Relaxed point defects in Th3Ni3Sb4 (I-43d)

Each is one defect in a periodic cell, named by the atoms that it adds and removes. Nearby atoms may have rearranged, and its site needn't be the most stable one. Unless it was free, the lattice is the bulk crystal's, which may come from another functional.

Sb in place of one Th atom (Ni18Sb25Th17, charge +3), loosely relaxed in r2SCAN:
60
Lattice="0 0 -9.6166 0 9.6166 0 14.4249 4.8083 -4.8083" pbc="T T T"
Sb 13.643 8.846 -13.68
Th 14.387 12.017 -13.216
Sb 11.239 12.777 -12.783
Th 8.397 4.827 -12.026
Ni 13.233 4.798 -12.011
Th 10.814 9.604 -12.024
Sb 11.262 6.436 -11.268
Sb 7.984 7.997 -11.255
Th 14.417 7.213 -10.862
Th 4.835 7.192 -10.789
Ni 9.607 12.013 -10.824
Sb 5.56 4.005 -10.37
Sb 4.061 10.303 -10.37
Sb 13.661 10.367 -10.379
Th 2.368 3.573 -9.595
Ni 7.224 5.99 -9.63
Ni 12.036 8.402 -9.629
Th 7.224 10.816 -9.613
Th 12.001 13.19 -9.606
Ni 2.431 8.464 -9.442
Sb 0.735 0.785 -8.86
Sb 8.84 4.042 -8.865
Sb 10.37 10.374 -8.849
Ni 4.778 2.253 -8.381
Th 9.639 7.204 -8.423
Sb 12.784 6.431 -7.994
Sb 6.497 7.934 -7.979
Sb 3.142 6.469 -7.912
Ni 1.19 4.814 -7.231
Th 5.988 4.795 -7.221
Ni 10.816 4.81 -7.219
Ni 8.384 9.62 -7.214
Th 13.192 9.618 -7.22
Sb 3.752 9.669 -7.169
Sb 3.172 3.191 -6.476
Sb 6.48 11.27 -6.42
Sb 12.788 12.79 -6.435
Ni 4.779 7.368 -6.055
Th 9.644 12.029 -6.023
Sb 8.847 5.573 -5.577
Sb 10.368 8.854 -5.588
Sb 0.709 8.864 -5.54
Ni 2.439 1.145 -4.976
Ni 7.239 3.653 -4.804
Th 12.005 6.024 -4.823
Th 2.377 6.053 -4.802
Th 7.21 8.43 -4.802
Ni 12.017 10.816 -4.819
Sb 5.548 5.628 -4.061
Sb 4.029 8.881 -3.994
Th 4.84 2.418 -3.648
Ni 0.022 7.185 -3.572
Ni 9.622 7.208 -3.603
Sb 1.693 3.129 -3.179
Sb 7.971 11.261 -3.175
Ni 3.61 4.794 -2.399
Th 1.187 9.592 -2.391
Ni 6.023 9.62 -2.416
Sb 1.664 6.437 -1.599
Ni 0.008 2.427 -1.259

Sb in place of one Th atom (Ni18Sb25Th17, charge +2, atomic moments summing to 0.8 μB), relaxed in r2SCAN:
60
Lattice="0 0 -9.6166 0 9.6166 0 14.4249 4.8083 -4.8083" pbc="T T T"
Sb 13.641 8.848 -13.674
Th 14.412 12.019 -13.204
Sb 11.245 12.78 -12.78
Th 8.4 4.822 -12.027
Ni 13.231 4.799 -12.01
Th 10.806 9.608 -12.023
Sb 11.257 6.434 -11.269
Sb 7.982 7.992 -11.253
Th 14.418 7.204 -10.85
Th 4.838 7.191 -10.779
Ni 9.611 12.016 -10.821
Sb 5.56 4.006 -10.369
Sb 4.05 10.32 -10.394
Sb 13.654 10.373 -10.383
Th 2.374 3.567 -9.6
Ni 7.23 5.984 -9.63
Ni 12.035 8.407 -9.63
Th 7.213 10.816 -9.618
Th 12.009 13.202 -9.605
Ni 2.44 8.458 -9.447
Sb 0.734 0.784 -8.856
Sb 8.836 4.037 -8.858
Sb 10.369 10.377 -8.845
Ni 4.777 2.251 -8.375
Th 9.642 7.2 -8.427
Sb 12.787 6.435 -7.992
Sb 6.497 7.935 -7.984
Sb 3.155 6.451 -7.924
Ni 1.186 4.811 -7.227
Th 5.978 4.795 -7.214
Ni 10.814 4.81 -7.219
Ni 8.389 9.617 -7.215
Th 13.191 9.624 -7.221
Sb 3.73 9.664 -7.17
Sb 3.163 3.192 -6.476
Sb 6.484 11.27 -6.423
Sb 12.789 12.792 -6.432
Ni 4.781 7.373 -6.055
Th 9.642 12.033 -6.015
Sb 8.848 5.577 -5.579
Sb 0.734 8.837 -5.557
Sb 10.374 8.851 -5.592
Ni 2.444 1.152 -4.972
Ni 7.237 3.65 -4.801
Th 12.01 6.024 -4.824
Th 2.371 6.052 -4.803
Th 7.213 8.428 -4.801
Ni 12.02 10.818 -4.813
Sb 5.544 5.619 -4.065
Sb 4.032 8.884 -3.995
Th 4.833 2.415 -3.649
Ni 0.016 7.191 -3.574
Ni 9.621 7.211 -3.605
Sb 1.674 3.132 -3.19
Sb 7.982 11.255 -3.178
Ni 3.604 4.795 -2.397
Th 1.187 9.605 -2.399
Ni 6.025 9.621 -2.416
Sb 1.661 6.452 -1.604
Ni 0.006 2.424 -1.244

Sb in place of one Ni atom (Ni17Sb25Th18, charge +1), loosely relaxed in r2SCAN:
60
Lattice="0 0 -9.6166 0 9.6166 0 14.4249 4.8083 -4.8083" pbc="T T T"
Sb 13.639 8.82 -13.65
Sb 11.26 12.804 -12.724
Th 8.39 4.812 -12.033
Ni 13.239 4.802 -12.026
Th 10.81 9.623 -12.017
Sb 11.248 6.451 -11.294
Sb 7.956 7.993 -11.261
Th 4.758 7.185 -10.85
Ni 9.58 12.002 -10.807
Sb 5.551 4.021 -10.406
Sb 4 10.367 -10.409
Sb 13.646 10.397 -10.405
Ni 7.224 5.948 -9.687
Ni 12.079 8.354 -9.655
Th 7.134 10.822 -9.651
Th 2.383 3.608 -9.611
Ni 2.396 8.394 -9.625
Th 12.075 13.3 -9.61
Sb 10.758 10.472 -9.026
Sb 0.777 0.765 -8.845
Sb 8.817 3.975 -8.841
Ni 4.753 2.399 -8.473
Th 9.606 7.115 -8.546
Th 0.009 7.207 -8.411
Sb 6.228 7.839 -8.087
Sb 3.14 6.413 -7.993
Sb 12.806 6.455 -7.982
Ni 1.179 4.793 -7.219
Th 5.925 4.798 -7.229
Ni 10.802 4.852 -7.229
Th 3.553 9.596 -7.226
Th 13.295 9.625 -7.221
Sb 8.714 9.755 -7.206
Sb 3.159 3.161 -6.454
Sb 6.18 11.345 -6.355
Sb 12.828 12.804 -6.446
Th 0.014 2.404 -6.018
Ni 4.745 7.182 -5.985
Th 9.691 12.228 -5.86
Sb 8.82 5.681 -5.593
Sb 0.787 8.84 -5.589
Sb 10.706 8.794 -5.431
Ni 2.389 1.2 -4.807
Ni 7.244 3.652 -4.792
Th 12.071 5.947 -4.805
Th 2.386 5.969 -4.823
Th 7.109 8.372 -4.814
Ni 12.075 10.884 -4.781
Sb 5.543 5.568 -4.043
Sb 3.991 8.848 -4.04
Th 4.763 2.407 -3.591
Ni 0.031 7.219 -3.616
Ni 9.598 7.264 -3.625
Sb 1.611 3.156 -3.18
Sb 7.976 11.243 -3.197
Ni 3.576 4.78 -2.413
Th 1.185 9.609 -2.405
Ni 5.999 9.608 -2.428
Sb 1.621 6.428 -1.639
Ni 0.019 2.386 -1.199

Sb in place of one Ni atom (Ni17Sb25Th18, charge -1), loosely relaxed in r2SCAN:
60
Lattice="0 0 -9.6166 0 9.6166 0 14.4249 4.8083 -4.8083" pbc="T T T"
Sb 13.656 8.822 -13.633
Th 14.423 11.995 -13.213
Sb 11.248 12.783 -12.751
Th 10.843 9.578 -12.052
Th 8.382 4.817 -12.018
Ni 13.241 4.774 -12.005
Sb 11.254 6.419 -11.227
Sb 7.963 8.008 -11.23
Th 4.769 7.223 -10.851
Ni 9.585 12.021 -10.839
Sb 5.521 4.094 -10.41
Sb 3.959 10.371 -10.421
Sb 13.649 10.377 -10.394
Th 7.074 10.953 -9.795
Th 2.372 3.62 -9.6
Ni 7.215 6.006 -9.638
Ni 12.084 8.348 -9.634
Ni 2.382 8.393 -9.619
Th 12.063 13.266 -9.609
Sb 10.733 10.466 -9.008
Sb 0.774 0.755 -8.836
Sb 8.827 4.015 -8.838
Ni 4.735 2.416 -8.489
Th 9.628 7.198 -8.412
Sb 3.141 6.418 -7.98
Sb 12.806 6.438 -7.955
Sb 6.194 7.836 -8.022
Sb 8.48 9.886 -7.459
Ni 1.178 4.797 -7.215
Th 5.924 4.786 -7.218
Ni 10.806 4.817 -7.208
Th 3.552 9.606 -7.221
Th 13.241 9.61 -7.192
Sb 3.144 3.178 -6.44
Sb 12.813 12.795 -6.437
Sb 6.134 11.345 -6.346
Th 0.007 2.403 -6.015
Ni 4.734 7.164 -5.975
Th 9.67 12.133 -5.913
Sb 8.828 5.624 -5.576
Sb 0.784 8.831 -5.58
Sb 10.599 8.656 -5.434
Th 7.237 8.405 -4.876
Ni 2.384 1.198 -4.798
Ni 7.223 3.64 -4.802
Th 2.39 5.973 -4.81
Th 12.062 5.964 -4.767
Ni 12.075 10.837 -4.794
Sb 4.017 8.838 -4.055
Sb 5.558 5.592 -4.034
Th 4.746 2.417 -3.589
Ni 0.026 7.207 -3.605
Ni 9.561 7.142 -3.524
Sb 7.981 11.249 -3.25
Sb 1.596 3.164 -3.173
Ni 5.998 9.606 -2.475
Ni 3.561 4.803 -2.408
Th 1.173 9.605 -2.408
Sb 1.611 6.429 -1.628
Ni 0.027 2.389 -1.181

Sb in place of one Ni atom (Ni35Sb49Th36, charge +4, atomic moments summing to 0.7 μB), relaxed in r2SCAN:
120
Lattice="-9.6166 0 9.6166 -9.6166 0 -9.6166 -4.8083 -14.4249 -4.8083" pbc="T T T"
Sb -13.674 -13.656 -13.636
Ni -13.21 -9.61 -12.024
Sb -11.231 -11.263 -11.226
Th -14.414 -12.02 -10.826
Ni -12.046 -13.228 -9.608
Ni -16.815 -10.818 -9.618
Th -12.011 -8.402 -9.617
Sb -10.391 -5.582 -8.851
Ni -14.418 -7.223 -8.415
Th -9.615 -2.419 -8.404
Th -9.657 -12.01 -8.338
Sb -16.034 -12.79 -8.027
Sb -12.805 -11.24 -7.978
Ni -18.028 -14.403 -7.203
Th -15.614 -9.612 -7.212
Ni -10.809 -9.608 -7.213
Th -13.214 -4.818 -7.219
Ni -8.422 -4.831 -7.212
Ni -10.823 -0.008 -7.211
Sb -12.784 -7.974 -6.451
Sb -16.053 -6.459 -6.452
Sb -6.445 -6.457 -6.436
Ni -14.43 -12.033 -6.005
Th -9.608 -7.211 -6.006
Ni -14.405 -2.415 -6.003
Sb -20.034 -13.665 -5.584
Sb -10.391 -13.651 -5.576
Sb -18.48 -10.369 -5.584
Sb -8.821 -10.377 -5.573
Sb -10.397 -4.042 -5.581
Sb -8.869 -0.79 -5.586
Th -16.883 -13.131 -4.956
Th -7.209 -13.217 -4.809
Th -11.974 -10.739 -4.819
Ni -16.822 -8.422 -4.806
Ni -7.201 -8.416 -4.807
Ni -12.009 -6.018 -4.813
Th -16.783 -3.689 -4.811
Th -7.235 -3.63 -4.812
Th -12.026 -1.219 -4.815
Sb -13.371 -13.566 -4.17
Sb -15.18 -10.401 -4.028
Sb -5.581 -10.392 -4.031
Sb -13.633 -4.057 -4.039
Sb -4.065 -4.084 -4.029
Sb -15.212 -0.782 -4.045
Sb -5.624 -0.772 -4.02
Ni -19.257 -12.021 -3.645
Ni -9.583 -12.015 -3.613
Th -14.416 -7.216 -3.617
Th -4.804 -7.23 -3.6
Ni -9.634 -2.413 -3.596
Sb -20.862 -7.982 -3.18
Sb -11.239 -7.969 -3.167
Sb -17.597 -6.438 -3.179
Sb -7.98 -6.448 -3.172
Th -10.729 -14.42 -2.411
Th -18.036 -9.562 -2.426
Ni -13.217 -9.613 -2.381
Th -8.399 -9.613 -2.396
Ni -15.624 -4.824 -2.418
Th -10.82 -4.81 -2.404
Ni -6.013 -4.825 -2.395
Th -8.427 -0.024 -2.447
Ni -3.598 -0.032 -2.421
Sb -7.965 -3.188 -1.658
Sb -7.959 -12.79 -1.632
Sb -17.853 -12.656 -1.583
Sb -11.204 -11.237 -1.642
Sb -17.62 -3.19 -1.65
Sb -11.272 -1.632 -1.613
Sb -1.61 -1.643 -1.599
Th -14.47 -2.434 -1.256
Ni -19.229 -7.206 -1.208
Ni -9.611 -7.212 -1.197
Th -4.798 -2.425 -1.193
Th -14.334 -11.873 -1.11
Sb -5.567 -8.85 -0.765
Sb -15.217 -8.81 -0.764
Sb -13.657 -5.592 -0.767
Sb -4.033 -5.59 -0.771
Ni -11.987 -13.181 0.008
Ni -16.826 -10.837 -0.035
Th -12.011 -8.414 0.001
Th -16.837 -6.015 0.006
Th -7.205 -6.032 -0.005
Ni -12.028 -3.609 0.017
Ni -2.401 -3.613 -0.009
Ni -16.854 -1.215 -0.008
Ni -7.174 -1.246 -0.018
Sb -18.453 -8.854 0.762
Sb -8.836 -8.849 0.772
Sb -10.41 -5.61 0.766
Th -9.541 -2.542 1.101
Th -9.602 -12.009 1.194
Ni -14.424 -7.234 1.216
Sb -16.068 -12.803 1.608
Sb -16.061 -3.198 1.617
Sb -6.406 -3.192 1.637
Sb -13.07 -1.806 1.602
Sb -3.159 -1.64 1.63
Sb -12.769 -11.248 1.663
Th -15.63 -9.623 2.413
Ni -10.809 -9.624 2.397
Th -13.244 -4.885 2.428
Ni -8.411 -4.809 2.374
Th -15.71 -0.018 2.405
Sb -10.825 -0.014 2.397
Th -13.238 -14.406 2.467
Sb -12.781 -8.017 3.181
Ni -14.433 -12.02 3.611
Th -9.613 -7.212 3.61
Ni -14.484 -2.438 3.665
Sb -10.377 -4.02 4.019
Sb -8.592 -0.814 4.184
Th -12.033 -10.819 4.818
Ni -12.004 -6.015 4.797
Th -12.12 -1.327 4.95
Ni -9.612 -2.382 5.992
Th -10.816 -4.817 7.209

Th in place of one Sb atom (Ni36Sb47Th37, charge +5), relaxed in r2SCAN:
120
Lattice="-9.6166 0 9.6166 -9.6166 0 -9.6166 -4.8083 -14.4249 -4.8083" pbc="T T T"
Th -13.504 -13.487 -13.502
Ni -15.614 -14.35 -12.074
Ni -13.245 -9.643 -12.039
Th -14.51 -11.927 -10.59
Ni -12.016 -13.239 -9.652
Th -12.033 -8.427 -9.631
Sb -10.4 -5.614 -8.873
Th -9.615 -12.023 -8.438
Ni -14.413 -7.203 -8.426
Th -9.646 -2.522 -8.431
Sb -12.768 -11.256 -7.96
Sb -16.105 -12.791 -7.937
Ni -8.404 -14.411 -7.229
Th -15.618 -9.589 -7.216
Ni -10.818 -9.619 -7.237
Th -13.229 -4.806 -7.224
Ni -8.407 -4.818 -7.229
Sb -12.783 -7.978 -6.46
Sb -16.053 -6.426 -6.456
Ni -14.436 -12.013 -6.016
Th -9.613 -7.216 -6.015
Ni -14.419 -2.38 -6.011
Sb -8.828 -0.734 -5.656
Sb -10.428 -13.656 -5.61
Sb -20.071 -13.626 -5.556
Sb -18.426 -10.367 -5.61
Sb -8.864 -10.38 -5.593
Sb -10.38 -4.04 -5.596
Th -7.34 -13.208 -4.856
Th -16.835 -13.223 -4.807
Th -12.036 -10.801 -4.812
Ni -16.822 -8.402 -4.824
Ni -7.202 -8.432 -4.825
Ni -12.016 -5.994 -4.834
Th -7.207 -3.617 -4.815
Th -12.025 -1.198 -4.805
Sb -13.657 -13.648 -4.055
Sb -13.652 -4.027 -4.051
Sb -15.194 -0.743 -4.065
Sb -5.547 -10.45 -4.025
Sb -15.203 -10.378 -4.048
Sb -5.58 -0.786 -4.007
Ni -19.256 -12.015 -3.633
Ni -9.629 -12.01 -3.62
Th -14.423 -7.203 -3.624
Th -4.814 -7.211 -3.637
Ni -9.622 -2.386 -3.643
Sb -11.252 -7.962 -3.196
Sb -20.874 -7.945 -3.167
Sb -17.6 -6.431 -3.188
Sb -7.979 -6.436 -3.19
Ni -15.625 -14.421 -2.427
Th -10.825 -14.407 -2.427
Th -18.039 -9.61 -2.424
Ni -13.222 -9.6 -2.427
Th -8.439 -9.593 -2.416
Ni -15.623 -4.799 -2.421
Th -10.815 -4.794 -2.424
Ni -6.008 -4.808 -2.429
Ni -13.254 -0.01 -2.419
Th -8.445 -0.005 -2.421
Sb -20.945 -11.327 -1.722
Sb -7.979 -3.17 -1.658
Sb -17.565 -12.77 -1.644
Sb -8.003 -12.772 -1.646
Sb -11.254 -11.232 -1.643
Sb -17.605 -3.186 -1.642
Sb -11.253 -1.618 -1.65
Th -14.417 -12.008 -1.232
Ni -19.229 -7.224 -1.221
Ni -9.621 -7.194 -1.224
Th -14.401 -2.403 -1.231
Th -4.807 -2.415 -1.209
Sb -15.195 -8.846 -0.787
Sb -5.606 -8.794 -0.787
Sb -13.663 -5.571 -0.782
Sb -4.034 -5.583 -0.788
Ni -12.024 -13.205 -0.017
Ni -16.828 -10.814 -0.016
Ni -7.229 -10.8 0.001
Th -12.014 -8.384 -0.043
Th -16.831 -6.029 -0.021
Th -7.216 -5.986 -0.014
Ni -12.03 -3.602 -0.048
Ni -2.403 -3.597 -0.011
Ni -7.213 -1.198 -0.027
Ni -16.869 -1.176 0.05
Sb -10.387 -5.559 0.748
Sb -18.474 -8.858 0.751
Sb -8.844 -8.813 0.754
Th -9.628 -11.987 1.192
Ni -14.442 -7.218 1.182
Th -9.588 -2.404 1.171
Sb -16.049 -12.794 1.605
Sb -12.795 -11.236 1.609
Sb -16.063 -3.182 1.62
Sb -6.42 -3.154 1.616
Sb -12.729 -1.661 1.601
Sb -3.185 -1.616 1.611
Th -15.641 -9.584 2.386
Ni -10.816 -9.585 2.371
Th -13.212 -4.802 2.388
Ni -8.403 -4.791 2.386
Th -15.398 -0.086 2.477
Sb -12.797 -7.927 3.119
Sb -16.053 -6.437 3.162
Ni -14.362 -12.044 3.613
Th -9.601 -7.182 3.588
Ni -14.396 -2.408 3.602
Sb -10.379 -4.023 4.022
Sb -8.856 -0.776 3.987
Th -11.928 -10.577 4.713
Ni -12.013 -6.001 4.786
Th -7.205 -3.601 4.787
Th -12.013 -1.212 4.8
Sb -13.646 -4.046 5.575
Ni -9.613 -2.396 6.007
Th -8.409 -0.027 7.085
Th -10.822 -4.798 7.196
Sb -11.235 -1.608 7.99

One Th vacancy (Ni36Sb48Th35, charge -4), relaxed in r2SCAN:
119
Lattice="-9.6166 0 9.6166 -9.6166 0 -9.6166 -4.8083 -14.4249 -4.8083" pbc="T T T"
Sb -13.648 -13.636 -13.645
Ni -13.214 -9.61 -12.02
Th -14.391 -12.052 -10.825
Ni -16.826 -10.823 -9.62
Th -12.008 -8.446 -9.639
Ni -12.109 -13.23 -9.511
Sb -10.388 -5.568 -8.843
Th -9.631 -12.042 -8.464
Ni -14.419 -7.216 -8.417
Th -9.582 -2.374 -8.408
Sb -16.06 -12.796 -7.975
Sb -12.798 -11.24 -7.975
Ni -18.041 -14.422 -7.214
Th -15.625 -9.624 -7.21
Ni -10.815 -9.615 -7.213
Th -13.217 -4.805 -7.213
Ni -8.408 -4.809 -7.22
Ni -10.823 -0.002 -7.214
Sb -12.785 -7.991 -6.45
Sb -16.053 -6.443 -6.443
Sb -6.444 -6.426 -6.44
Ni -14.424 -12.009 -6
Th -9.611 -7.211 -6.017
Ni -14.429 -2.405 -6.012
Sb -10.387 -13.65 -5.589
Sb -18.457 -10.384 -5.588
Sb -8.85 -10.395 -5.588
Sb -10.385 -4.036 -5.578
Sb -8.839 -0.793 -5.591
Sb -20.011 -13.678 -5.463
Th -16.861 -13.232 -4.786
Th -7.205 -13.217 -4.82
Th -21.624 -10.867 -4.783
Th -12.025 -10.83 -4.809
Ni -16.823 -8.41 -4.814
Ni -7.217 -8.41 -4.813
Ni -12.018 -6.014 -4.817
Th -7.191 -3.554 -4.838
Th -12.019 -1.208 -4.801
Sb -5.588 -0.74 -4.149
Sb -13.658 -13.66 -4.045
Sb -15.2 -10.382 -4.031
Sb -5.581 -10.382 -4.038
Sb -13.653 -4.034 -4.032
Sb -4.029 -4.05 -4.026
Sb -15.2 -0.771 -4.029
Ni -9.621 -12.02 -3.602
Ni -19.152 -11.918 -3.597
Th -14.422 -7.208 -3.604
Th -4.804 -7.214 -3.609
Ni -9.641 -2.413 -3.596
Sb -20.864 -7.99 -3.179
Sb -11.244 -7.984 -3.18
Sb -17.595 -6.446 -3.168
Sb -7.982 -6.434 -3.184
Th -10.822 -14.423 -2.404
Th -18.057 -9.656 -2.399
Ni -13.216 -9.609 -2.408
Th -8.41 -9.625 -2.406
Ni -15.622 -4.811 -2.413
Th -10.815 -4.806 -2.402
Ni -6.009 -4.819 -2.403
Th -8.404 -0.009 -2.44
Ni -3.613 -0.001 -2.409
Sb -20.866 -11.365 -1.66
Sb -17.613 -12.806 -1.619
Sb -7.98 -12.797 -1.63
Sb -11.248 -11.247 -1.626
Sb -17.604 -3.188 -1.644
Sb -7.979 -3.182 -1.644
Sb -11.256 -1.638 -1.626
Th -14.431 -12.019 -1.194
Ni -19.238 -7.202 -1.197
Ni -9.605 -7.219 -1.202
Th -14.439 -2.379 -1.151
Th -4.81 -2.387 -1.236
Sb -5.575 -8.855 -0.772
Sb -15.193 -8.83 -0.775
Sb -13.652 -5.574 -0.77
Sb -4.035 -5.583 -0.773
Ni -16.91 -1.194 -0.113
Ni -12.013 -13.222 -0.002
Ni -16.8 -10.8 -0.009
Th -12.018 -8.412 0.004
Th -16.824 -5.978 0.015
Th -7.211 -6.018 -0.007
Ni -11.995 -3.62 -0.001
Ni -2.407 -3.605 -0.005
Ni -7.198 -1.204 -0.006
Sb -8.844 -8.86 0.774
Sb -18.459 -8.844 0.77
Sb -10.382 -5.586 0.773
Th -9.62 -12.042 1.237
Ni -14.42 -7.214 1.206
Th -9.621 -2.404 1.198
Sb -16.062 -12.78 1.624
Sb -12.792 -11.245 1.642
Sb -6.437 -3.176 1.623
Sb -12.802 -1.622 1.618
Sb -3.174 -1.63 1.626
Sb -16.054 -3.061 1.658
Th -13.214 -14.42 2.443
Th -15.624 -9.607 2.403
Ni -10.819 -9.612 2.402
Th -13.247 -4.77 2.403
Ni -8.406 -4.814 2.399
Ni -10.815 -0.001 2.402
Sb -12.786 -7.983 3.179
Ni -14.451 -12.011 3.602
Th -9.614 -7.215 3.611
Ni -14.342 -2.509 3.604
Sb -10.388 -4.037 4.033
Sb -8.852 -0.769 4.048
Ni -12.01 -6.015 4.809
Th -7.212 -3.599 4.805
Th -12.058 -1.192 4.784
Ni -9.612 -2.417 6.005
Th -10.814 -4.804 7.211
Sb -11.254 -1.63 7.972
